Relaxed structures from a DFT study of P on C's site in B4C (Cm)

They can include metastable forms and reference structures, such as a clean host or a free molecule. Learned potentials proposed many of the starting structures, and made any amorphous part.

A periodic cell (B252C62P, charge -1), relaxed in r2SCAN:
315
Lattice="1.4589 0 13.2618 -10.6971 -8.391 -4.4211 10.6971 -8.391 4.4211" pbc="T T T"
B -8.253 -9.316 -3.162
B -8.255 -7.505 -3.169
B -5.367 -9.768 -2.158
B -5.369 -7.021 -2.163
B -8.804 -8.408 -1.736
B -4.495 -11.19 -1.632
B -4.503 -5.598 -1.636
B -6.295 -11.187 -1.53
B -6.305 -5.605 -1.532
C -5.246 -8.394 -1.334
B -2.214 -5.594 -0.851
B -2.207 -11.194 -0.839
B -6.587 -8.385 -0.848
C -7.935 -8.39 -0.37
C -3.548 -11.192 -0.34
C -3.553 -5.594 -0.346
C -2.63 -13.986 -0.016
B 0 -11.196 0.006
B -4.375 -8.393 -0.011
C -2.642 -8.392 -0.032
B -0.002 -5.601 -0.001
C -2.638 -2.801 -0.03
B 0.933 -15.354 0.438
B 0.938 -1.465 0.426
B -3.493 -12.553 0.529
B 0.87 -12.634 0.533
B -3.502 -9.829 0.517
B 0.87 -9.76 0.528
B -7.894 -9.748 0.506
B -7.91 -7.024 0.509
B -3.504 -6.955 0.514
B 0.871 -7.036 0.525
B -3.5 -4.234 0.52
B 0.874 -4.168 0.515
B -0.501 -15.885 1.324
B -6.377 -10.283 1.33
B 2.376 -10.3 1.349
B -1.993 -9.293 1.339
B -1.996 -7.491 1.336
B -6.382 -6.495 1.326
B 2.379 -6.498 1.346
B 2.381 -4.696 1.341
B -1.989 -3.702 1.342
B -1.971 -1.905 1.325
B -0.512 -0.954 1.314
B -1.958 -14.891 1.352
B -1.981 -13.088 1.357
B -0.569 -12.103 1.44
B 2.37 -12.105 1.353
B -0.573 -10.287 1.434
B -4.948 -9.299 1.42
B -4.952 -7.481 1.418
B -0.572 -6.506 1.43
B -0.571 -4.69 1.428
B 1.045 -15.353 2.154
B 1.032 -1.474 2.154
B 0.921 -12.651 2.299
B -3.423 -12.566 2.277
B 5.318 -12.569 2.27
B -7.811 -9.76 2.259
B -3.431 -9.812 2.265
B 0.941 -9.778 2.276
B 5.315 -9.817 2.289
B -7.811 -7.009 2.263
B -3.432 -6.967 2.262
B 0.944 -7.021 2.273
B 5.316 -6.971 2.284
B -3.426 -4.217 2.268
B 0.94 -4.173 2.27
B 5.326 -4.221 2.272
B -2.535 -13.978 2.823
B 1.811 -11.206 2.79
B -2.557 -8.389 2.781
B 6.199 -8.392 2.8
B 1.82 -5.595 2.786
B -2.542 -2.795 2.791
B 0.019 -11.207 2.908
B -4.353 -8.389 2.886
B 4.398 -8.394 2.916
B 0.023 -5.594 2.9
C 1 -14.034 3.07
C -3.297 -11.181 3.095
C 5.447 -11.197 3.103
C -7.688 -8.386 3.088
C 1.078 -8.396 3.099
C -3.296 -5.594 3.091
C 5.455 -5.593 3.104
C 1.061 -2.787 3.073
B -4.64 -11.196 3.563
B 4.102 -11.194 3.577
B -9.032 -8.389 3.568
B -0.267 -8.399 3.569
B 8.5 -8.389 3.563
B -4.639 -5.587 3.563
B 4.112 -5.595 3.578
B -0.275 -2.732 3.603
B -0.328 -14.492 3.668
C -5.98 -11.194 4.066
C 2.764 -11.189 4.079
C -1.607 -8.385 4.07
C 7.163 -8.39 4.082
C -5.977 -5.587 4.067
C 2.77 -5.594 4.076
C -1.618 -2.797 4.097
C -1.663 -13.925 4.155
B 1.888 -13.997 4.388
C 3.655 -13.99 4.38
B -2.435 -11.166 4.424
C -0.699 -11.182 4.398
B 6.326 -11.187 4.418
B -6.807 -8.391 4.401
C -5.071 -8.389 4.372
B 1.948 -8.392 4.42
C 3.68 -8.392 4.401
B -2.428 -5.594 4.414
C -0.696 -5.591 4.39
B 6.332 -5.596 4.424
B 1.934 -2.792 4.404
C 3.671 -2.795 4.382
B -1.559 -12.587 4.934
B 2.804 -12.56 4.927
B -5.925 -9.828 4.92
B 2.818 -9.83 4.946
B 7.208 -9.75 4.945
B -1.556 -9.741 4.942
B -5.928 -6.953 4.923
B -1.553 -7.028 4.935
B 2.822 -6.955 4.943
B -1.557 -4.16 4.94
B 2.816 -4.23 4.934
B 7.214 -7.03 4.953
B -4.416 -9.285 5.74
B -4.418 -7.489 5.742
B 1.367 -13.062 5.844
B 4.322 -13.085 5.751
B -0.053 -12.075 5.763
B 5.753 -12.096 5.845
B -0.048 -10.278 5.763
B -7.368 -9.306 5.828
B 4.332 -9.291 5.767
B -7.369 -7.481 5.832
B 1.378 -7.48 5.849
B 4.333 -7.489 5.766
B -2.996 -6.504 5.842
B -0.045 -6.493 5.755
B -3 -4.688 5.85
B -0.049 -4.693 5.758
B 1.371 -3.703 5.84
B 4.327 -3.696 5.755
B -0.089 -0.924 5.801
B -0.075 -15.805 5.939
B 1.362 -14.857 5.902
B -3.002 -12.075 5.859
B -2.998 -10.262 5.851
B 5.762 -10.275 5.851
B 1.376 -9.296 5.853
B 5.762 -6.504 5.853
B 5.755 -4.686 5.851
B 1.361 -1.882 5.857
B -1.488 -12.589 6.693
B 2.893 -12.556 6.68
B -5.843 -9.815 6.664
B -1.483 -9.752 6.69
B 2.893 -9.81 6.693
B 7.287 -9.759 6.697
B -5.849 -6.968 6.669
B -1.48 -7.015 6.684
B 2.893 -6.966 6.691
B 7.283 -7.014 6.701
B -1.484 -4.176 6.69
B 2.889 -4.216 6.683
B 10.872 -8.473 7.041
B 3.769 -13.98 7.198
B -0.61 -11.175 7.209
B -4.973 -8.392 7.184
B 3.766 -8.388 7.213
B -0.607 -5.597 7.202
B 3.764 -2.794 7.199
B 1.978 -13.966 7.325
B -2.402 -11.176 7.321
B 6.353 -11.183 7.319
B -6.758 -8.399 7.276
B 1.971 -8.388 7.322
B -2.401 -5.596 7.315
B 6.354 -5.598 7.325
B 1.967 -2.795 7.312
C -5.704 -11.18 7.503
C 3.023 -11.185 7.514
C -1.343 -8.381 7.516
C 7.376 -8.387 7.531
C -5.711 -5.6 7.502
C 3.02 -5.59 7.513
C -1.364 -2.823 7.534
C -1.38 -13.939 7.562
B 1.678 -11.19 7.984
B -2.689 -8.393 7.975
B 6.039 -8.382 8.005
B 1.678 -5.595 7.988
C 0.342 -11.183 8.499
C -4.027 -8.395 8.481
C 4.702 -8.388 8.513
C 0.339 -5.6 8.494
P 10.147 -7.956 8.602
C -7.457 -8.415 8.738
C 1.249 -13.975 8.813
B -4.837 -11.195 8.825
C -3.112 -11.192 8.813
B 3.89 -11.186 8.837
C 5.625 -11.184 8.814
B -9.196 -8.406 8.756
B -0.481 -8.39 8.838
C 1.251 -8.39 8.816
B -4.843 -5.592 8.824
C -3.115 -5.589 8.808
B 3.887 -5.593 8.838
C 5.622 -5.599 8.822
B -0.489 -2.809 8.839
C 1.245 -2.803 8.804
B -0.488 -13.972 8.853
B 8.241 -8.35 8.883
B -3.967 -7.03 9.346
B 0.388 -15.414 9.363
B -3.983 -12.633 9.366
B 4.765 -12.622 9.359
B 0.388 -12.541 9.368
B -3.968 -9.757 9.35
B 0.393 -9.826 9.363
B 4.758 -9.751 9.369
B 9.111 -9.848 9.435
B 0.389 -6.957 9.363
B 4.746 -7.028 9.374
B -3.987 -4.154 9.362
B 0.384 -4.241 9.356
B 4.761 -4.16 9.36
B 0.386 -1.371 9.361
B 8.858 -6.771 9.533
B 1.901 -14.879 10.175
B 1.896 -13.08 10.178
B -2.472 -12.091 10.185
B 6.273 -12.087 10.182
B -5.4 -10.291 10.242
B -2.47 -10.291 10.183
B 6.262 -10.289 10.189
B 1.898 -9.291 10.186
B 1.892 -7.49 10.186
B -5.406 -6.509 10.237
B -2.472 -6.494 10.18
B 6.229 -6.499 10.22
B -2.479 -4.695 10.182
B 6.268 -4.692 10.19
B 1.891 -3.703 10.167
B 1.898 -1.906 10.17
B -1.057 -14.89 10.276
B -1.051 -13.072 10.285
B 3.32 -12.097 10.269
B 3.317 -10.282 10.275
B -1.051 -9.301 10.269
B 7.688 -9.331 10.296
B -1.054 -7.484 10.27
B 3.304 -6.496 10.274
B 3.312 -4.683 10.266
B -1.056 -3.714 10.271
B -1.06 -1.899 10.269
B 7.608 -7.494 10.377
B 0.463 -15.402 11.101
B 0.465 -12.559 11.116
B 4.839 -12.611 11.108
B 0.462 -9.815 11.113
B 4.829 -9.766 11.117
B 0.458 -6.972 11.112
B 4.804 -7.014 11.126
B 0.46 -4.228 11.104
B 4.83 -4.168 11.108
B 0.459 -1.387 11.096
B 9.165 -9.821 11.159
B 9.134 -6.952 11.204
B 1.341 -13.98 11.62
B 5.707 -11.187 11.634
B 1.334 -8.393 11.632
B 5.687 -5.592 11.642
B 1.337 -2.812 11.61
B -0.454 -13.984 11.75
B 3.911 -11.192 11.748
B -0.462 -8.393 11.74
B 10.076 -8.399 11.667
B 3.896 -5.589 11.746
B -0.46 -2.805 11.737
B 8.252 -8.406 11.797
C 0.593 -11.186 11.941
C 0.589 -5.598 11.937
C 4.954 -8.393 11.952
B 3.642 -13.965 12.391
B 7.991 -11.163 12.421
B 3.613 -8.401 12.429
B 7.977 -5.588 12.445
B 3.645 -2.824 12.376
C 2.304 -13.968 12.887
C 6.65 -11.182 12.927
C 2.274 -8.396 12.927
C 11.034 -8.395 12.946
C 6.634 -5.605 12.931
C 2.306 -2.842 12.87
C 3.19 -11.194 13.241
C 3.186 -5.599 13.238
B 5.822 -8.397 13.278
C 7.549 -8.405 13.264
B 6.693 -9.832 13.805
B 6.694 -6.961 13.801
B 8.208 -9.297 14.618
B 8.209 -7.492 14.613
B 5.264 -13.084 14.683
B 5.254 -9.307 14.711
B 5.257 -7.488 14.708
B 5.272 -3.709 14.684
C 11.291 -8.398 16.316

A periodic cell (B252C62P, atomic moments summing to 0.5 μB), relaxed in r2SCAN:
315
Lattice="1.4589 0 13.2618 -10.6971 -8.391 -4.4211 10.6971 -8.391 4.4211" pbc="T T T"
B -8.262 -7.496 -3.158
B -8.266 -9.304 -3.148
B -5.37 -9.765 -2.156
B -5.37 -7.018 -2.159
B -8.81 -8.395 -1.72
B -4.498 -11.187 -1.631
B -4.501 -5.596 -1.634
B -6.297 -11.184 -1.527
B -6.302 -5.601 -1.529
C -5.246 -8.391 -1.33
B -2.213 -5.596 -0.851
B -2.209 -11.188 -0.842
B -6.586 -8.386 -0.846
C -7.936 -8.389 -0.364
C -3.549 -11.19 -0.34
C -3.551 -5.593 -0.344
C -2.633 -13.983 -0.02
B 0 -11.19 0.003
B -4.375 -8.391 -0.008
C -2.642 -8.391 -0.03
B -0.002 -5.598 -0.002
C -2.638 -2.798 -0.028
B 0.925 -15.343 0.446
B 0.925 -1.45 0.442
B 0.873 -12.626 0.527
B -3.495 -12.549 0.527
B -3.502 -9.827 0.519
B 0.871 -9.755 0.527
B -7.889 -9.749 0.511
B -7.9 -7.026 0.513
B -3.503 -6.954 0.517
B 0.871 -7.032 0.525
B -3.5 -4.233 0.521
B 0.874 -4.163 0.516
B -0.519 -15.863 1.329
B -1.97 -14.884 1.342
B 2.376 -12.096 1.347
B -6.374 -10.283 1.333
B 2.378 -10.292 1.347
B -1.993 -9.292 1.34
B -1.995 -7.49 1.338
B -6.378 -6.495 1.331
B 2.38 -6.495 1.346
B 2.382 -4.694 1.341
B -1.989 -3.699 1.341
B -1.976 -1.898 1.329
B -0.525 -0.935 1.332
B -1.983 -13.083 1.353
B -0.568 -12.099 1.436
B -0.572 -10.284 1.433
B -4.947 -9.299 1.423
B -4.95 -7.481 1.422
B -0.572 -6.503 1.431
B -0.571 -4.687 1.428
B 1.033 -15.342 2.169
B 1.014 -1.453 2.174
B -3.424 -12.563 2.276
B 0.933 -12.633 2.285
B 5.321 -12.566 2.271
B -7.808 -9.762 2.265
B -3.43 -9.813 2.267
B 0.942 -9.773 2.275
B 5.317 -9.815 2.284
B -7.808 -7.011 2.267
B -3.431 -6.967 2.265
B 0.944 -7.018 2.272
B 5.318 -6.968 2.282
B -3.426 -4.218 2.27
B 0.942 -4.172 2.268
B 5.323 -4.218 2.273
B -2.54 -13.982 2.807
B 1.815 -11.198 2.788
B -2.556 -8.389 2.784
B 6.198 -8.39 2.798
B 1.82 -5.594 2.788
B -2.546 -2.795 2.789
B 0.021 -11.203 2.905
B -4.351 -8.389 2.89
B 4.399 -8.392 2.913
B 0.023 -5.593 2.901
C 1.035 -14.017 3.07
C -3.297 -11.184 3.096
C 5.45 -11.193 3.102
C -7.686 -8.387 3.091
C 1.077 -8.393 3.099
C -3.296 -5.593 3.092
C 5.454 -5.591 3.103
C 1.066 -2.78 3.075
B -0.294 -14.327 3.634
B -4.639 -11.191 3.567
B 4.105 -11.19 3.574
B -9.023 -8.388 3.588
B -0.267 -8.397 3.57
B 8.494 -8.388 3.56
B -4.639 -5.59 3.565
B 4.11 -5.593 3.576
B -0.275 -2.789 3.572
C -1.639 -13.952 4.13
C -5.979 -11.193 4.069
C 2.767 -11.187 4.078
C -1.607 -8.388 4.073
C 7.159 -8.389 4.081
C -5.978 -5.588 4.069
C 2.77 -5.593 4.077
C -1.611 -2.801 4.095
B 1.911 -13.991 4.398
C 3.661 -13.989 4.383
B -2.433 -11.175 4.422
C -0.698 -11.188 4.396
B 6.325 -11.187 4.419
B -6.803 -8.39 4.405
C -5.07 -8.39 4.377
B 1.947 -8.391 4.419
C 3.68 -8.391 4.4
B -2.43 -5.596 4.416
C -0.696 -5.592 4.393
B 6.329 -5.593 4.422
B 1.934 -2.792 4.409
C 3.672 -2.794 4.386
B -1.557 -12.6 4.938
B 2.809 -12.553 4.931
B -5.926 -9.828 4.925
B 2.818 -9.828 4.944
B -1.556 -9.746 4.941
B 7.204 -9.749 4.943
B -5.927 -6.953 4.926
B -1.554 -7.03 4.937
B 2.82 -6.954 4.943
B 7.207 -7.029 4.948
B -1.557 -4.167 4.945
B 2.816 -4.23 4.936
B -4.417 -9.287 5.745
B -4.418 -7.49 5.745
B 1.37 -13.062 5.846
B 4.324 -13.084 5.754
B -0.051 -12.079 5.764
B 5.753 -12.096 5.847
B -2.999 -10.268 5.85
B -0.048 -10.282 5.763
B -7.369 -9.303 5.833
B 4.33 -9.29 5.766
B -7.37 -7.479 5.834
B 1.376 -7.48 5.849
B 4.331 -7.489 5.766
B -2.997 -6.505 5.844
B -0.046 -6.494 5.759
B -0.048 -4.695 5.763
B 1.373 -3.706 5.844
B 4.327 -3.696 5.758
B -0.061 -0.933 5.846
B -0.061 -15.801 5.928
B 1.373 -14.859 5.889
B -3.003 -12.084 5.855
B 5.758 -10.277 5.852
B 1.375 -9.297 5.851
B 5.759 -6.501 5.852
B -3.002 -4.688 5.852
B 5.755 -4.684 5.851
B 1.373 -1.894 5.866
B -1.489 -12.594 6.692
B 2.893 -12.556 6.684
B -5.846 -9.814 6.67
B -1.484 -9.757 6.69
B 2.89 -9.811 6.692
B 7.279 -9.762 6.694
B -5.848 -6.966 6.672
B -1.481 -7.017 6.686
B 2.891 -6.966 6.691
B 7.278 -7.012 6.696
B -1.486 -4.177 6.692
B 2.891 -4.218 6.686
B 10.85 -8.411 7.064
B 3.769 -13.98 7.202
B -0.611 -11.178 7.208
B -4.974 -8.39 7.189
B 3.76 -8.389 7.212
B -0.608 -5.597 7.206
B 3.767 -2.795 7.203
B 1.977 -13.968 7.326
B -2.405 -11.179 7.32
B 6.351 -11.185 7.322
B -6.761 -8.394 7.281
B 1.967 -8.389 7.322
B -2.403 -5.597 7.318
B 6.352 -5.596 7.325
B 1.971 -2.8 7.319
C -5.71 -11.181 7.506
C 3.022 -11.185 7.515
C -1.346 -8.385 7.516
C 7.363 -8.387 7.523
C -5.711 -5.598 7.505
C 3.02 -5.591 7.515
C -1.368 -2.815 7.533
C -1.381 -13.95 7.552
B 1.677 -11.185 7.989
B -2.691 -8.393 7.981
B 6.019 -8.385 7.986
B 1.677 -5.597 7.992
C 0.34 -11.183 8.499
C -4.029 -8.393 8.485
C 4.694 -8.389 8.514
C 0.338 -5.598 8.497
C -7.465 -8.401 8.747
P 10.106 -8.222 8.703
B -0.489 -13.972 8.849
C 1.247 -13.975 8.812
B -4.844 -11.191 8.828
C -3.117 -11.189 8.813
B 3.888 -11.186 8.838
C 5.623 -11.184 8.816
B -9.203 -8.396 8.766
B -0.483 -8.39 8.839
C 1.249 -8.39 8.816
B -4.845 -5.591 8.827
C -3.117 -5.591 8.811
B 3.887 -5.592 8.838
C 5.622 -5.597 8.821
B -0.488 -2.806 8.842
C 1.246 -2.803 8.809
B 8.173 -8.371 8.888
B 0.387 -15.411 9.366
B -3.986 -12.627 9.367
B 4.764 -12.622 9.359
B 0.386 -12.54 9.365
B 9.085 -9.867 9.426
B -3.973 -9.753 9.354
B 0.39 -9.825 9.364
B 4.755 -9.752 9.37
B -3.971 -7.03 9.35
B 0.387 -6.956 9.363
B 4.748 -7.028 9.372
B -3.987 -4.155 9.364
B 0.385 -4.24 9.36
B 4.762 -4.158 9.361
B 0.388 -1.37 9.366
B 8.949 -6.829 9.482
B 1.9 -14.878 10.176
B 1.894 -13.079 10.177
B -2.476 -12.088 10.186
B 6.272 -12.088 10.184
B -5.409 -10.286 10.248
B -2.473 -10.289 10.184
B 6.255 -10.293 10.195
B 1.896 -9.29 10.185
B 1.893 -7.489 10.185
B -5.408 -6.504 10.243
B -2.472 -6.494 10.181
B 6.237 -6.493 10.212
B -2.478 -4.694 10.183
B 6.269 -4.692 10.19
B 1.893 -3.701 10.172
B 1.899 -1.903 10.174
B -1.058 -14.887 10.275
B -1.054 -13.071 10.281
B 3.318 -12.098 10.269
B 3.314 -10.282 10.275
B -1.053 -9.3 10.271
B 7.667 -9.316 10.311
B -1.054 -7.482 10.271
B 3.307 -6.496 10.274
B 3.314 -4.682 10.268
B -1.056 -3.711 10.273
B -1.059 -1.895 10.272
B 7.624 -7.489 10.354
B 0.461 -15.399 11.103
B 0.463 -12.556 11.114
B 4.836 -12.612 11.108
B 0.46 -9.812 11.113
B 4.825 -9.766 11.119
B 0.458 -6.97 11.112
B 4.811 -7.013 11.124
B 0.46 -4.225 11.108
B 4.831 -4.168 11.11
B 0.46 -1.383 11.101
B 9.176 -9.822 11.157
B 9.153 -6.95 11.187
B 1.34 -13.977 11.62
B 5.702 -11.189 11.636
B 1.333 -8.391 11.632
B 5.691 -5.591 11.642
B 1.337 -2.807 11.616
B -0.457 -13.981 11.747
B 3.908 -11.191 11.747
B -0.462 -8.391 11.741
B 10.072 -8.39 11.683
B 3.9 -5.589 11.746
B -0.459 -2.802 11.741
B 8.26 -8.401 11.79
C 0.592 -11.185 11.941
C 4.956 -8.391 11.949
C 0.589 -5.596 11.938
B 3.641 -13.962 12.389
B 7.988 -11.188 12.433
B 3.614 -8.396 12.426
B 7.977 -5.573 12.448
B 3.64 -2.817 12.383
C 2.303 -13.964 12.888
C 6.647 -11.183 12.928
C 2.276 -8.393 12.926
C 11.036 -8.392 12.949
C 6.636 -5.6 12.932
C 2.302 -2.826 12.883
C 3.191 -11.189 13.239
C 3.188 -5.595 13.238
B 5.824 -8.394 13.273
C 7.554 -8.399 13.259
B 6.696 -9.829 13.8
B 6.697 -6.958 13.798
B 8.211 -9.295 14.615
B 8.212 -7.49 14.613
B 5.265 -13.08 14.685
B 5.257 -9.302 14.706
B 5.259 -7.485 14.705
B 5.268 -3.705 14.686
C 11.29 -8.393 16.323

A periodic cell (B96C23P, charge +1), relaxed in HSE06:
120
Lattice="-4.8622 0 8.8409 -8.7521 -5.594 -0.0004 8.7521 -5.594 0.0004" pbc="T T T"
B -4.36 -8.4 0.005
B 0.001 -5.597 0.002
B -4.36 -2.793 0.004
B 0.902 -9.746 0.472
B -3.493 -6.962 0.532
B 0.87 -7.029 0.527
B 5.257 -6.952 0.528
B -3.491 -4.229 0.531
B 0.868 -4.163 0.527
B 5.259 -4.239 0.527
B 0.904 -1.446 0.47
B -1.987 -9.293 1.341
B -1.992 -7.495 1.348
B -6.336 -6.501 1.296
B -6.336 -4.693 1.294
B 2.379 -4.697 1.349
B -1.992 -3.699 1.35
B -1.987 -1.901 1.338
B -0.542 -10.265 1.351
B -4.928 -7.49 1.42
B 3.812 -7.483 1.433
B -0.572 -6.501 1.436
B 2.378 -6.497 1.35
B -0.572 -4.689 1.434
B -4.928 -3.7 1.422
B 3.813 -3.707 1.435
B -0.542 -0.925 1.351
B 0.996 -9.746 2.202
B 0.997 -1.446 2.201
B -3.43 -6.97 2.277
B 0.939 -7.018 2.275
B 5.326 -6.972 2.276
B -3.429 -4.221 2.275
B 0.939 -4.173 2.276
B 5.326 -4.219 2.275
B -8.609 -5.596 2.659
B -6.871 -5.595 2.723
B -2.555 -8.389 2.793
B 1.81 -5.595 2.795
B -2.555 -2.802 2.792
B -4.354 -8.392 2.905
B 0.017 -5.596 2.912
B -4.354 -2.801 2.904
C 1.065 -8.412 3.086
C -3.302 -5.596 3.1
C 5.417 -5.596 3.095
C 1.065 -2.779 3.087
B -0.28 -8.355 3.565
B -4.645 -5.596 3.582
B 4.065 -5.596 3.551
B -0.281 -2.835 3.565
C -1.619 -8.363 4.095
C -5.997 -5.595 4.068
C 2.744 -5.595 4.092
C -1.62 -2.827 4.095
P -9.365 -5.595 4.315
C -5.088 -8.39 4.395
B -2.44 -5.597 4.426
C -0.707 -5.595 4.407
B -6.819 -2.805 4.419
C -5.088 -2.8 4.395
B 1.933 -2.795 4.419
B 6.2 -5.598 4.459
B -5.947 -6.955 4.942
B 2.805 -6.961 4.942
B -5.945 -4.237 4.941
B 2.807 -4.23 4.942
B -1.638 -9.67 5.003
B -1.563 -7.011 4.954
B -1.565 -4.181 4.955
B -1.636 -1.52 5
B -4.45 -9.284 5.77
B -4.438 -7.49 5.76
B -0.056 -6.494 5.774
B -0.056 -4.7 5.772
B -4.438 -3.704 5.761
B -4.45 -1.91 5.768
B -3.039 -10.275 5.887
B -7.367 -7.504 5.883
B 1.368 -7.482 5.854
B -8.79 -6.557 5.889
B -3.009 -6.501 5.862
B -3.009 -4.689 5.86
B -8.79 -4.636 5.888
B -7.367 -3.685 5.884
B 1.369 -3.708 5.856
B -3.038 -0.916 5.888
B -1.51 -9.752 6.734
B -5.864 -6.968 6.697
B -1.488 -7.013 6.7
B 2.881 -6.972 6.688
B -5.863 -4.223 6.696
B -1.489 -4.178 6.701
B 2.882 -4.219 6.687
B -1.509 -1.439 6.732
B -4.993 -8.386 7.207
B -0.612 -5.595 7.221
B -4.993 -2.804 7.207
B -6.776 -8.4 7.336
B -11.164 -5.596 7.335
B -9.372 -5.594 7.258
B -2.411 -5.596 7.335
B -6.776 -2.792 7.335
C -1.351 -8.379 7.537
C -5.733 -5.596 7.522
C 3.025 -5.596 7.492
C -1.351 -2.812 7.537
B -2.696 -8.35 8.002
B -7.071 -5.596 8.016
B 1.682 -5.595 7.982
B -2.696 -2.841 8
C -4.04 -8.374 8.484
C -8.413 -5.595 8.525
C 0.346 -5.595 8.504
C -4.04 -2.816 8.483
C -7.501 -8.394 8.823
C -11.868 -5.595 8.789
C -3.135 -5.595 8.827
B 3.913 -5.597 8.787
C -7.501 -2.795 8.823

A periodic cell (B96C23P, net moment 1 μB), relaxed in HSE06:
120
Lattice="-4.8622 0 8.8409 -8.7521 -5.594 -0.0004 8.7521 -5.594 0.0004" pbc="T T T"
B -4.356 -8.396 0.008
B -0.002 -5.594 0.006
B -4.358 -2.784 0.01
B 0.912 -9.749 0.462
B -3.489 -6.96 0.542
B 0.866 -7.028 0.535
B 5.257 -6.943 0.534
B -3.485 -4.222 0.532
B 0.87 -4.16 0.524
B 5.265 -4.233 0.533
B 0.912 -1.45 0.458
B -0.525 -10.267 1.341
B -6.333 -6.511 1.29
B -6.328 -4.697 1.276
B 2.378 -4.696 1.347
B -1.985 -1.895 1.34
B -0.533 -0.931 1.344
B -1.976 -9.289 1.351
B -4.924 -7.491 1.424
B -1.986 -7.492 1.361
B 3.811 -7.477 1.438
B -0.57 -6.498 1.443
B 2.37 -6.498 1.356
B -0.569 -4.685 1.435
B -4.924 -3.697 1.419
B -1.988 -3.691 1.354
B 3.815 -3.705 1.437
B 1.025 -9.745 2.18
B 1.006 -1.455 2.184
B -3.426 -6.97 2.286
B 0.928 -7.034 2.29
B 5.326 -6.962 2.283
B -3.425 -4.213 2.277
B 0.938 -4.174 2.276
B 5.329 -4.213 2.28
B -8.596 -5.615 2.642
B -6.869 -5.597 2.711
B -2.544 -8.386 2.816
B 1.806 -5.598 2.792
B -2.553 -2.79 2.799
B -4.35 -8.39 2.908
B 0.015 -5.601 2.912
B -4.356 -2.796 2.905
C 1.031 -8.417 3.075
C -3.303 -5.588 3.103
C 5.417 -5.587 3.106
C 1.064 -2.781 3.083
B -0.294 -8.747 3.64
B -4.646 -5.588 3.584
B 4.067 -5.587 3.563
B -0.279 -2.794 3.576
C -1.639 -8.355 4.133
C -5.998 -5.59 4.065
C 2.741 -5.588 4.093
C -1.617 -2.798 4.1
P -9.347 -5.415 4.28
C -5.092 -8.386 4.398
B 1.907 -8.4 4.403
B -2.439 -5.584 4.431
C -0.709 -5.59 4.405
C -5.099 -2.798 4.391
B 1.928 -2.787 4.418
B 6.227 -5.569 4.468
B -1.56 -7.004 4.944
B 2.796 -6.962 4.936
B -5.952 -6.949 4.94
B -5.959 -4.229 4.939
B 2.795 -4.223 4.945
B -1.567 -4.161 4.954
B -1.608 -1.472 5.001
B -1.748 -9.618 5.068
B -4.468 -9.282 5.784
B -4.442 -7.483 5.761
B -8.814 -6.52 5.846
B -0.061 -6.483 5.77
B -0.064 -4.689 5.77
B -4.447 -3.699 5.757
B -4.452 -1.907 5.76
B -3.072 -10.279 5.928
B -7.384 -7.481 5.873
B 1.362 -7.471 5.85
B -3.008 -6.489 5.862
B -3.012 -4.676 5.86
B -8.816 -4.612 5.932
B -7.382 -3.669 5.894
B 1.355 -3.692 5.856
B -3.027 -0.924 5.881
B -5.873 -6.957 6.694
B -1.491 -7 6.699
B 2.879 -6.965 6.681
B -5.872 -4.215 6.694
B -1.493 -4.166 6.701
B 2.863 -4.207 6.69
B -1.514 -1.428 6.728
B -1.541 -9.746 6.766
B -5.006 -8.377 7.209
B -0.616 -5.584 7.22
B -4.995 -2.797 7.202
B -6.789 -8.385 7.335
B -11.174 -5.607 7.343
B -9.374 -5.59 7.261
B -2.414 -5.585 7.336
B -6.777 -2.78 7.334
C -5.738 -5.586 7.523
C 3.02 -5.589 7.489
C -1.341 -2.802 7.537
C -1.358 -8.359 7.554
B -2.704 -8.342 8.008
B -7.077 -5.593 8.015
B 1.68 -5.591 7.981
B -2.69 -2.82 7.987
C -4.05 -8.37 8.481
C -8.415 -5.594 8.533
C 0.344 -5.588 8.505
C -4.035 -2.819 8.47
C -7.499 -8.386 8.831
C -11.864 -5.61 8.782
C -3.136 -5.591 8.827
C -7.499 -2.786 8.825
B -4.838 -0.004 8.781
